Relaxed structures from a DFT study of O3 adsorbed on bare wurtzite ZnO(10-10)

They can include metastable forms and reference structures, such as a clean host or a free molecule. Learned potentials proposed many of the starting structures, and made any amorphous part.

A slab (O67Zn64), relaxed in r2SCAN+rVV10 with the first 64 atoms held:
131
Lattice="12.9027 0 0 0 10.3924 0 0 0 26" pbc="T T F"
O 1.611 1.972 5
O 4.837 1.972 5
O 8.062 1.972 5
O 11.288 1.972 5
O 1.611 7.168 5
O 4.837 7.168 5
O 8.062 7.168 5
O 11.288 7.168 5
Zn 1.607 0.163 5.344
Zn 4.833 0.163 5.344
Zn 8.059 0.163 5.344
Zn 11.284 0.163 5.344
Zn 1.607 5.359 5.344
Zn 4.833 5.359 5.344
Zn 8.059 5.359 5.344
Zn 11.284 5.359 5.344
Zn 3.224 2.578 5.815
Zn 6.45 2.578 5.815
Zn 9.675 2.578 5.815
Zn 12.901 2.578 5.815
Zn 3.224 7.774 5.815
Zn 6.45 7.774 5.815
Zn 9.675 7.774 5.815
Zn 12.901 7.774 5.815
O 3.22 4.541 5.964
O 6.446 4.541 5.964
O 9.671 4.541 5.964
O 12.897 4.541 5.964
O 3.22 9.737 5.964
O 6.446 9.737 5.964
O 9.671 9.737 5.964
O 12.897 9.737 5.964
O 0.003 1.941 7.765
O 3.228 1.941 7.765
O 6.454 1.941 7.765
O 9.68 1.941 7.765
O 0.003 7.137 7.765
O 3.228 7.137 7.765
O 6.454 7.137 7.765
O 9.68 7.137 7.765
Zn -0.001 5.179 7.878
Zn 3.225 5.179 7.878
Zn 6.45 5.179 7.878
Zn 9.676 5.179 7.878
Zn -0.001 10.376 7.878
Zn 3.225 10.376 7.878
Zn 6.45 10.376 7.878
Zn 9.676 10.376 7.878
Zn 1.616 2.556 8.675
Zn 4.841 2.556 8.675
Zn 8.067 2.556 8.675
Zn 11.293 2.556 8.675
Zn 1.616 7.752 8.675
Zn 4.841 7.752 8.675
Zn 8.067 7.752 8.675
Zn 11.293 7.752 8.675
O 1.612 4.53 8.758
O 4.838 4.53 8.758
O 8.064 4.53 8.758
O 11.289 4.53 8.758
O 1.612 9.726 8.758
O 4.838 9.726 8.758
O 8.064 9.726 8.758
O 11.289 9.726 8.758
O 1.617 7.126 10.547
O 11.288 7.126 10.546
O 1.621 1.933 10.558
O 4.84 1.932 10.56
O 8.066 1.932 10.559
O 11.285 1.933 10.558
Zn 1.607 5.158 10.644
Zn 4.833 5.165 10.642
Zn 8.071 5.165 10.642
Zn 11.296 5.158 10.645
O 4.825 7.139 10.572
O 8.08 7.139 10.572
Zn 4.842 10.347 10.64
Zn 8.062 10.347 10.639
Zn 1.626 10.351 10.635
Zn 11.278 10.351 10.635
Zn 0.002 2.568 11.436
Zn 3.229 2.585 11.443
Zn 6.453 2.586 11.437
Zn 9.677 2.585 11.443
Zn 0.001 7.79 11.434
Zn 6.453 7.773 11.442
O 0 4.518 11.547
O 6.452 4.543 11.543
Zn 3.198 7.768 11.484
Zn 9.707 7.767 11.485
O 0.001 9.749 11.513
O 3.232 9.731 11.541
O 6.452 9.733 11.548
O 9.672 9.73 11.54
O 3.224 4.542 11.556
O 9.68 4.541 11.557
O 0 7.142 13.271
O 0.001 1.903 13.352
O 3.223 1.92 13.354
O 6.453 1.94 13.351
O 9.682 1.919 13.354
O 6.452 7.139 13.362
O 3.184 7.154 13.396
O 9.72 7.152 13.396
Zn 0.001 5.205 13.487
Zn 3.214 5.191 13.504
Zn 6.452 5.173 13.492
Zn 9.691 5.19 13.505
Zn 0 10.326 13.454
Zn 3.229 10.34 13.482
Zn 9.674 10.339 13.481
Zn 6.453 10.366 13.492
Zn 1.607 2.739 13.959
Zn 11.298 2.738 13.959
Zn 4.832 2.751 13.963
Zn 8.073 2.751 13.963
Zn 4.823 7.939 13.976
Zn 8.081 7.938 13.977
Zn 1.55 7.864 14.206
Zn 11.354 7.861 14.209
O 1.607 9.736 14.24
O 11.296 9.735 14.237
O 1.603 4.544 14.297
O 11.303 4.543 14.297
O 4.834 4.562 14.295
O 8.071 4.562 14.296
O 4.842 9.758 14.302
O 8.063 9.756 14.303
O 1.101 7.249 16.088
O 11.766 7.288 16.108
O 12.896 7.54 16.729

A slab (O67Zn64), relaxed in r2SCAN+rVV10 with the first 64 atoms held:
131
Lattice="12.9027 0 0 0 10.3924 0 0 0 26" pbc="T T F"
O 1.611 1.972 5
O 4.837 1.972 5
O 8.062 1.972 5
O 11.288 1.972 5
O 1.611 7.168 5
O 4.837 7.168 5
O 8.062 7.168 5
O 11.288 7.168 5
Zn 1.607 0.163 5.344
Zn 4.833 0.163 5.344
Zn 8.059 0.163 5.344
Zn 11.284 0.163 5.344
Zn 1.607 5.359 5.344
Zn 4.833 5.359 5.344
Zn 8.059 5.359 5.344
Zn 11.284 5.359 5.344
Zn 3.224 2.578 5.815
Zn 6.45 2.578 5.815
Zn 9.675 2.578 5.815
Zn 12.901 2.578 5.815
Zn 3.224 7.774 5.815
Zn 6.45 7.774 5.815
Zn 9.675 7.774 5.815
Zn 12.901 7.774 5.815
O 3.22 4.541 5.964
O 6.446 4.541 5.964
O 9.671 4.541 5.964
O 12.897 4.541 5.964
O 3.22 9.737 5.964
O 6.446 9.737 5.964
O 9.671 9.737 5.964
O 12.897 9.737 5.964
O 0.003 1.941 7.765
O 3.228 1.941 7.765
O 6.454 1.941 7.765
O 9.68 1.941 7.765
O 0.003 7.137 7.765
O 3.228 7.137 7.765
O 6.454 7.137 7.765
O 9.68 7.137 7.765
Zn -0.001 5.179 7.878
Zn 3.225 5.179 7.878
Zn 6.45 5.179 7.878
Zn 9.676 5.179 7.878
Zn -0.001 10.376 7.878
Zn 3.225 10.376 7.878
Zn 6.45 10.376 7.878
Zn 9.676 10.376 7.878
Zn 1.616 2.556 8.675
Zn 4.841 2.556 8.675
Zn 8.067 2.556 8.675
Zn 11.293 2.556 8.675
Zn 1.616 7.752 8.675
Zn 4.841 7.752 8.675
Zn 8.067 7.752 8.675
Zn 11.293 7.752 8.675
O 1.612 4.53 8.758
O 4.838 4.53 8.758
O 8.064 4.53 8.758
O 11.289 4.53 8.758
O 1.612 9.726 8.758
O 4.838 9.726 8.758
O 8.064 9.726 8.758
O 11.289 9.726 8.758
O 1.612 1.929 10.556
O 4.83 1.935 10.556
O 8.049 1.943 10.572
O 11.308 1.948 10.577
Zn 4.852 5.149 10.637
Zn 1.603 5.151 10.634
Zn 8.072 5.156 10.638
Zn 11.293 5.151 10.639
O 1.604 7.127 10.556
O 4.848 7.125 10.553
O 8.067 7.133 10.559
O 11.287 7.128 10.557
Zn 1.609 10.353 10.64
Zn 4.835 10.359 10.637
Zn 8.054 10.362 10.641
Zn 11.287 10.367 10.639
Zn 9.676 2.582 11.439
Zn 3.228 7.755 11.43
Zn 6.452 7.781 11.44
Zn 9.678 7.785 11.437
Zn 12.897 7.784 11.437
Zn 0.033 2.567 11.504
Zn 3.216 2.579 11.475
Zn 6.419 2.578 11.479
O 3.227 4.537 11.505
O 6.465 4.536 11.533
O 9.683 4.541 11.549
O 12.901 4.529 11.54
O 3.225 9.712 11.527
O 9.672 9.743 11.546
O 12.894 9.74 11.55
O 6.445 9.74 11.557
O 3.203 1.924 13.322
O 3.235 7.075 13.328
O 6.45 7.129 13.349
O 12.886 7.106 13.339
O 9.668 1.949 13.361
O 0.035 1.954 13.417
O 6.405 1.956 13.392
Zn 3.216 5.09 13.447
O 9.676 7.144 13.353
Zn 0.008 5.136 13.479
Zn 6.448 5.154 13.477
Zn 9.685 5.178 13.49
Zn 3.204 10.365 13.453
Zn 6.42 10.385 13.501
Zn 9.661 10.377 13.491
Zn 12.899 10.386 13.501
Zn 1.623 7.881 13.938
Zn 11.296 2.743 13.98
Zn 8.037 2.755 13.969
Zn 4.821 7.927 13.958
Zn 8.055 7.955 13.962
Zn 11.297 7.956 13.964
Zn 4.772 2.658 14.209
O 4.844 4.532 14.229
O 1.6 9.69 14.242
Zn 1.649 2.65 14.325
O 1.611 4.516 14.262
O 8.07 4.57 14.292
O 11.289 4.558 14.307
O 4.807 9.739 14.298
O 8.043 9.767 14.297
O 11.277 9.766 14.297
O 1.929 1.542 15.996
O 3.95 2.447 16.078
O 3.196 1.4 16.343

A slab (O67Zn64), relaxed in r2SCAN+rVV10 with the first 64 atoms held:
131
Lattice="12.9027 0 0 0 10.3924 0 0 0 26" pbc="T T F"
O 1.611 1.972 5
O 4.837 1.972 5
O 8.062 1.972 5
O 11.288 1.972 5
O 1.611 7.168 5
O 4.837 7.168 5
O 8.062 7.168 5
O 11.288 7.168 5
Zn 1.607 0.163 5.344
Zn 4.833 0.163 5.344
Zn 8.059 0.163 5.344
Zn 11.284 0.163 5.344
Zn 1.607 5.359 5.344
Zn 4.833 5.359 5.344
Zn 8.059 5.359 5.344
Zn 11.284 5.359 5.344
Zn 3.224 2.578 5.815
Zn 6.45 2.578 5.815
Zn 9.675 2.578 5.815
Zn 12.901 2.578 5.815
Zn 3.224 7.774 5.815
Zn 6.45 7.774 5.815
Zn 9.675 7.774 5.815
Zn 12.901 7.774 5.815
O 3.22 4.541 5.964
O 6.446 4.541 5.964
O 9.671 4.541 5.964
O 12.897 4.541 5.964
O 3.22 9.737 5.964
O 6.446 9.737 5.964
O 9.671 9.737 5.964
O 12.897 9.737 5.964
O 0.003 1.941 7.765
O 3.228 1.941 7.765
O 6.454 1.941 7.765
O 9.68 1.941 7.765
O 0.003 7.137 7.765
O 3.228 7.137 7.765
O 6.454 7.137 7.765
O 9.68 7.137 7.765
Zn -0.001 5.179 7.878
Zn 3.225 5.179 7.878
Zn 6.45 5.179 7.878
Zn 9.676 5.179 7.878
Zn -0.001 10.376 7.878
Zn 3.225 10.376 7.878
Zn 6.45 10.376 7.878
Zn 9.676 10.376 7.878
Zn 1.616 2.556 8.675
Zn 4.841 2.556 8.675
Zn 8.067 2.556 8.675
Zn 11.293 2.556 8.675
Zn 1.616 7.752 8.675
Zn 4.841 7.752 8.675
Zn 8.067 7.752 8.675
Zn 11.293 7.752 8.675
O 1.612 4.53 8.758
O 4.838 4.53 8.758
O 8.064 4.53 8.758
O 11.289 4.53 8.758
O 1.612 9.726 8.758
O 4.838 9.726 8.758
O 8.064 9.726 8.758
O 11.289 9.726 8.758
O 1.617 7.126 10.546
O 11.289 7.126 10.546
O 1.62 1.933 10.558
O 4.84 1.932 10.559
O 8.066 1.932 10.56
O 11.285 1.933 10.558
Zn 1.608 5.158 10.644
Zn 4.833 5.165 10.642
Zn 8.071 5.165 10.642
Zn 11.296 5.158 10.644
O 4.825 7.139 10.572
O 8.08 7.139 10.572
Zn 4.842 10.347 10.64
Zn 8.062 10.347 10.639
Zn 1.626 10.351 10.634
Zn 11.278 10.351 10.634
Zn 0.002 2.568 11.436
Zn 3.229 2.585 11.443
Zn 6.453 2.586 11.437
Zn 9.677 2.585 11.443
Zn 0.002 7.79 11.433
Zn 6.453 7.773 11.442
O 0.001 4.519 11.547
O 6.452 4.543 11.543
Zn 3.198 7.768 11.485
Zn 9.708 7.768 11.484
O 0.001 9.749 11.512
O 3.232 9.73 11.54
O 6.452 9.733 11.548
O 9.672 9.73 11.54
O 3.224 4.541 11.557
O 9.68 4.541 11.557
O 0.001 7.143 13.27
O 0.001 1.902 13.351
O 3.223 1.919 13.354
O 6.452 1.94 13.351
O 9.682 1.919 13.354
O 6.453 7.139 13.362
O 3.185 7.153 13.396
O 9.72 7.153 13.396
Zn 0.001 5.205 13.487
Zn 3.213 5.19 13.505
Zn 6.452 5.173 13.492
Zn 9.691 5.19 13.505
Zn 0.001 10.326 13.453
Zn 3.23 10.339 13.482
Zn 9.675 10.339 13.482
Zn 6.452 10.365 13.492
Zn 1.607 2.738 13.959
Zn 11.298 2.738 13.959
Zn 4.832 2.751 13.963
Zn 8.073 2.751 13.963
Zn 4.824 7.938 13.977
Zn 8.081 7.938 13.976
Zn 1.551 7.862 14.207
Zn 11.355 7.861 14.208
O 1.608 9.735 14.239
O 11.297 9.735 14.238
O 1.602 4.543 14.297
O 11.302 4.543 14.297
O 4.834 4.562 14.295
O 8.071 4.562 14.295
O 4.842 9.756 14.302
O 8.063 9.756 14.302
O 1.119 7.259 16.096
O 11.783 7.262 16.097
O 0.001 7.527 16.729

A slab (O67Zn64), relaxed in r2SCAN+rVV10 with the first 64 atoms held:
131
Lattice="12.9027 0 0 0 10.3924 0 0 0 26" pbc="T T F"
O 1.611 1.972 5
O 4.837 1.972 5
O 8.062 1.972 5
O 11.288 1.972 5
O 1.611 7.168 5
O 4.837 7.168 5
O 8.062 7.168 5
O 11.288 7.168 5
Zn 1.607 0.163 5.344
Zn 4.833 0.163 5.344
Zn 8.059 0.163 5.344
Zn 11.284 0.163 5.344
Zn 1.607 5.359 5.344
Zn 4.833 5.359 5.344
Zn 8.059 5.359 5.344
Zn 11.284 5.359 5.344
Zn 3.224 2.578 5.815
Zn 6.45 2.578 5.815
Zn 9.675 2.578 5.815
Zn 12.901 2.578 5.815
Zn 3.224 7.774 5.815
Zn 6.45 7.774 5.815
Zn 9.675 7.774 5.815
Zn 12.901 7.774 5.815
O 3.22 4.541 5.964
O 6.446 4.541 5.964
O 9.671 4.541 5.964
O 12.897 4.541 5.964
O 3.22 9.737 5.964
O 6.446 9.737 5.964
O 9.671 9.737 5.964
O 12.897 9.737 5.964
O 0.003 1.941 7.765
O 3.228 1.941 7.765
O 6.454 1.941 7.765
O 9.68 1.941 7.765
O 0.003 7.137 7.765
O 3.228 7.137 7.765
O 6.454 7.137 7.765
O 9.68 7.137 7.765
Zn -0.001 5.179 7.878
Zn 3.225 5.179 7.878
Zn 6.45 5.179 7.878
Zn 9.676 5.179 7.878
Zn -0.001 10.376 7.878
Zn 3.225 10.376 7.878
Zn 6.45 10.376 7.878
Zn 9.676 10.376 7.878
Zn 1.616 2.556 8.675
Zn 4.841 2.556 8.675
Zn 8.067 2.556 8.675
Zn 11.293 2.556 8.675
Zn 1.616 7.752 8.675
Zn 4.841 7.752 8.675
Zn 8.067 7.752 8.675
Zn 11.293 7.752 8.675
O 1.612 4.53 8.758
O 4.838 4.53 8.758
O 8.064 4.53 8.758
O 11.289 4.53 8.758
O 1.612 9.726 8.758
O 4.838 9.726 8.758
O 8.064 9.726 8.758
O 11.289 9.726 8.758
O 1.6 1.93 10.545
O 4.851 1.934 10.548
O 8.052 1.947 10.577
O 11.306 1.943 10.577
Zn 11.291 5.148 10.645
Zn 1.59 5.155 10.633
Zn 4.853 5.159 10.628
Zn 8.073 5.152 10.637
O 1.605 7.126 10.558
O 4.851 7.129 10.559
O 8.065 7.128 10.561
O 11.291 7.125 10.559
Zn 1.611 10.353 10.64
Zn 4.837 10.355 10.64
Zn 8.066 10.363 10.639
Zn 11.295 10.36 10.642
Zn 3.223 2.594 11.402
Zn 9.681 2.58 11.448
Zn 3.226 7.761 11.428
Zn 6.457 7.79 11.442
Zn 9.68 7.78 11.439
Zn 12.899 7.781 11.446
Zn 0.025 2.568 11.499
Zn 6.43 2.568 11.493
O 6.456 4.535 11.547
O 3.227 4.553 11.516
O 3.225 9.711 11.525
O 9.678 9.739 11.547
O 9.676 4.539 11.558
O 12.899 4.53 11.555
O 0.001 9.74 11.56
O 6.454 9.746 11.555
O 3.211 1.912 13.226
O 3.232 7.122 13.347
O 9.682 1.949 13.368
O 0.056 1.958 13.422
O 6.413 1.968 13.418
Zn 3.18 5.159 13.43
O 0.002 7.12 13.352
O 6.449 7.129 13.356
O 9.677 7.137 13.353
Zn 0.005 5.146 13.504
Zn 6.49 5.162 13.458
Zn 9.685 5.17 13.506
Zn 0.012 10.383 13.513
Zn 3.215 10.363 13.459
Zn 6.453 10.386 13.502
Zn 9.683 10.373 13.495
Zn 8.061 2.749 13.993
Zn 11.314 2.744 13.99
Zn 1.613 7.941 13.967
Zn 4.836 7.966 13.958
Zn 8.064 7.958 13.967
Zn 11.297 7.953 13.966
Zn 4.755 2.601 14.187
Zn 1.709 2.691 14.162
O 4.832 4.537 14.168
O 1.621 4.551 14.304
O 8.066 4.567 14.325
O 11.29 4.559 14.325
O 1.623 9.748 14.314
O 4.831 9.774 14.298
O 8.065 9.768 14.308
O 11.295 9.763 14.309
O 3.411 2.496 15.809
O 4.765 4.136 16.297
O 3.598 3.702 16.441

A slab (O67Zn64), relaxed in r2SCAN+rVV10 with the first 64 atoms held:
131
Lattice="12.9027 0 0 0 10.3924 0 0 0 26" pbc="T T F"
O 1.611 1.972 5
O 4.837 1.972 5
O 8.062 1.972 5
O 11.288 1.972 5
O 1.611 7.168 5
O 4.837 7.168 5
O 8.062 7.168 5
O 11.288 7.168 5
Zn 1.607 0.163 5.344
Zn 4.833 0.163 5.344
Zn 8.059 0.163 5.344
Zn 11.284 0.163 5.344
Zn 1.607 5.359 5.344
Zn 4.833 5.359 5.344
Zn 8.059 5.359 5.344
Zn 11.284 5.359 5.344
Zn 3.224 2.578 5.815
Zn 6.45 2.578 5.815
Zn 9.675 2.578 5.815
Zn 12.901 2.578 5.815
Zn 3.224 7.774 5.815
Zn 6.45 7.774 5.815
Zn 9.675 7.774 5.815
Zn 12.901 7.774 5.815
O 3.22 4.541 5.964
O 6.446 4.541 5.964
O 9.671 4.541 5.964
O 12.897 4.541 5.964
O 3.22 9.737 5.964
O 6.446 9.737 5.964
O 9.671 9.737 5.964
O 12.897 9.737 5.964
O 0.003 1.941 7.765
O 3.228 1.941 7.765
O 6.454 1.941 7.765
O 9.68 1.941 7.765
O 0.003 7.137 7.765
O 3.228 7.137 7.765
O 6.454 7.137 7.765
O 9.68 7.137 7.765
Zn -0.001 5.179 7.878
Zn 3.225 5.179 7.878
Zn 6.45 5.179 7.878
Zn 9.676 5.179 7.878
Zn -0.001 10.376 7.878
Zn 3.225 10.376 7.878
Zn 6.45 10.376 7.878
Zn 9.676 10.376 7.878
Zn 1.616 2.556 8.675
Zn 4.841 2.556 8.675
Zn 8.067 2.556 8.675
Zn 11.293 2.556 8.675
Zn 1.616 7.752 8.675
Zn 4.841 7.752 8.675
Zn 8.067 7.752 8.675
Zn 11.293 7.752 8.675
O 1.612 4.53 8.758
O 4.838 4.53 8.758
O 8.064 4.53 8.758
O 11.289 4.53 8.758
O 1.612 9.726 8.758
O 4.838 9.726 8.758
O 8.064 9.726 8.758
O 11.289 9.726 8.758
O 1.615 7.125 10.546
O 11.286 7.124 10.547
O 1.623 1.932 10.555
O 4.842 1.932 10.559
O 8.064 1.931 10.559
O 11.283 1.93 10.555
Zn 1.604 5.159 10.645
Zn 4.83 5.17 10.64
Zn 8.071 5.169 10.64
Zn 11.296 5.158 10.646
O 4.821 7.143 10.577
O 8.082 7.143 10.578
Zn 1.624 10.348 10.635
Zn 4.839 10.346 10.639
Zn 8.065 10.345 10.638
Zn 11.278 10.347 10.634
Zn 0.002 2.57 11.428
Zn 3.23 2.587 11.439
Zn 6.453 2.587 11.434
Zn 9.677 2.585 11.438
Zn 6.451 7.774 11.442
O -0.001 4.519 11.548
O 6.451 4.545 11.541
Zn 3.186 7.765 11.497
Zn 9.715 7.758 11.504
Zn 12.901 7.776 11.453
O 0 9.739 11.5
O 3.233 9.728 11.539
O 6.453 9.735 11.549
O 9.671 9.723 11.539
O 3.225 4.544 11.556
O 9.676 4.541 11.555
O 0.001 1.879 13.326
O 3.233 1.909 13.344
O 9.671 1.903 13.343
O 12.897 7.133 13.283
O 6.453 1.939 13.352
O 6.447 7.142 13.367
O 9.723 7.143 13.414
O 3.17 7.156 13.411
Zn 12.884 10.297 13.439
Zn 0.002 5.206 13.501
Zn 3.204 5.197 13.504
Zn 6.452 5.177 13.484
Zn 9.7 5.185 13.507
Zn 3.204 10.328 13.481
Zn 9.678 10.323 13.474
Zn 6.45 10.366 13.485
Zn 1.6 2.704 13.944
Zn 11.3 2.701 13.947
Zn 8.076 2.748 13.96
Zn 4.828 2.751 13.957
Zn 4.811 7.933 13.978
Zn 8.085 7.925 13.985
O 1.595 9.726 14.246
O 1.606 4.509 14.272
O 11.305 4.505 14.275
O 4.833 4.563 14.283
O 8.069 4.56 14.286
Zn 1.524 7.846 14.282
Zn 11.363 7.837 14.291
O 8.057 9.745 14.298
O 11.286 9.72 14.252
O 4.837 9.754 14.288
O 1.103 7.105 16.094
O 11.729 7.16 16.135
O 12.884 7.315 16.782

A slab (O67Zn64), relaxed in r2SCAN+rVV10 with the first 64 atoms held:
131
Lattice="12.9027 0 0 0 10.3924 0 0 0 26" pbc="T T F"
O 1.611 1.972 5
O 4.837 1.972 5
O 8.062 1.972 5
O 11.288 1.972 5
O 1.611 7.168 5
O 4.837 7.168 5
O 8.062 7.168 5
O 11.288 7.168 5
Zn 1.607 0.163 5.344
Zn 4.833 0.163 5.344
Zn 8.059 0.163 5.344
Zn 11.284 0.163 5.344
Zn 1.607 5.359 5.344
Zn 4.833 5.359 5.344
Zn 8.059 5.359 5.344
Zn 11.284 5.359 5.344
Zn 3.224 2.578 5.815
Zn 6.45 2.578 5.815
Zn 9.675 2.578 5.815
Zn 12.901 2.578 5.815
Zn 3.224 7.774 5.815
Zn 6.45 7.774 5.815
Zn 9.675 7.774 5.815
Zn 12.901 7.774 5.815
O 3.22 4.541 5.964
O 6.446 4.541 5.964
O 9.671 4.541 5.964
O 12.897 4.541 5.964
O 3.22 9.737 5.964
O 6.446 9.737 5.964
O 9.671 9.737 5.964
O 12.897 9.737 5.964
O 0.003 1.941 7.765
O 3.228 1.941 7.765
O 6.454 1.941 7.765
O 9.68 1.941 7.765
O 0.003 7.137 7.765
O 3.228 7.137 7.765
O 6.454 7.137 7.765
O 9.68 7.137 7.765
Zn -0.001 5.179 7.878
Zn 3.225 5.179 7.878
Zn 6.45 5.179 7.878
Zn 9.676 5.179 7.878
Zn -0.001 10.376 7.878
Zn 3.225 10.376 7.878
Zn 6.45 10.376 7.878
Zn 9.676 10.376 7.878
Zn 1.616 2.556 8.675
Zn 4.841 2.556 8.675
Zn 8.067 2.556 8.675
Zn 11.293 2.556 8.675
Zn 1.616 7.752 8.675
Zn 4.841 7.752 8.675
Zn 8.067 7.752 8.675
Zn 11.293 7.752 8.675
O 1.612 4.53 8.758
O 4.838 4.53 8.758
O 8.064 4.53 8.758
O 11.289 4.53 8.758
O 1.612 9.726 8.758
O 4.838 9.726 8.758
O 8.064 9.726 8.758
O 11.289 9.726 8.758
O 1.613 1.927 10.55
O 4.834 1.934 10.553
O 8.044 1.949 10.579
O 11.308 1.95 10.579
Zn 1.604 5.148 10.635
Zn 4.849 5.146 10.636
Zn 8.069 5.154 10.635
Zn 11.295 5.151 10.637
O 1.604 7.125 10.556
O 4.851 7.123 10.553
O 8.068 7.132 10.56
O 11.288 7.128 10.557
Zn 1.615 10.353 10.644
Zn 4.832 10.36 10.64
Zn 8.055 10.368 10.639
Zn 11.295 10.369 10.639
Zn 9.676 2.582 11.44
Zn 3.229 7.759 11.426
Zn 6.453 7.785 11.436
Zn 9.679 7.786 11.435
Zn 12.9 7.785 11.436
Zn 0.043 2.56 11.51
Zn 3.218 2.569 11.484
Zn 6.409 2.571 11.501
O 3.226 4.533 11.5
O 6.465 4.533 11.531
O 9.681 4.543 11.549
O 12.898 4.525 11.537
O 3.227 9.711 11.534
O 9.674 9.745 11.542
O 6.449 9.743 11.556
O 12.898 9.741 11.554
O 3.204 1.925 13.318
O 3.24 7.059 13.317
O 6.459 7.12 13.343
O 12.88 7.088 13.333
O 0.049 1.955 13.42
O 6.393 1.954 13.416
O 9.667 1.951 13.366
Zn 3.227 5.078 13.441
O 9.679 7.141 13.354
Zn 0.026 0.001 13.511
Zn 0.011 5.118 13.473
Zn 6.445 5.148 13.465
Zn 9.684 5.176 13.483
Zn 3.207 10.383 13.476
Zn 6.42 10.388 13.502
Zn 9.671 10.38 13.482
Zn 1.624 7.849 13.932
Zn 8.03 2.742 13.979
Zn 11.308 2.726 13.982
Zn 4.822 7.907 13.952
Zn 8.057 7.955 13.959
Zn 11.305 7.955 13.957
O 4.851 4.527 14.227
O 1.615 9.655 14.233
Zn 4.751 2.639 14.291
O 1.617 4.526 14.259
O 11.286 4.546 14.296
O 8.069 4.563 14.284
O 4.814 9.717 14.28
O 8.053 9.767 14.285
O 11.29 9.766 14.281
Zn 1.677 2.648 14.378
O 1.885 1.599 16.049
O 3.979 2.43 16.132
O 3.146 1.435 16.472
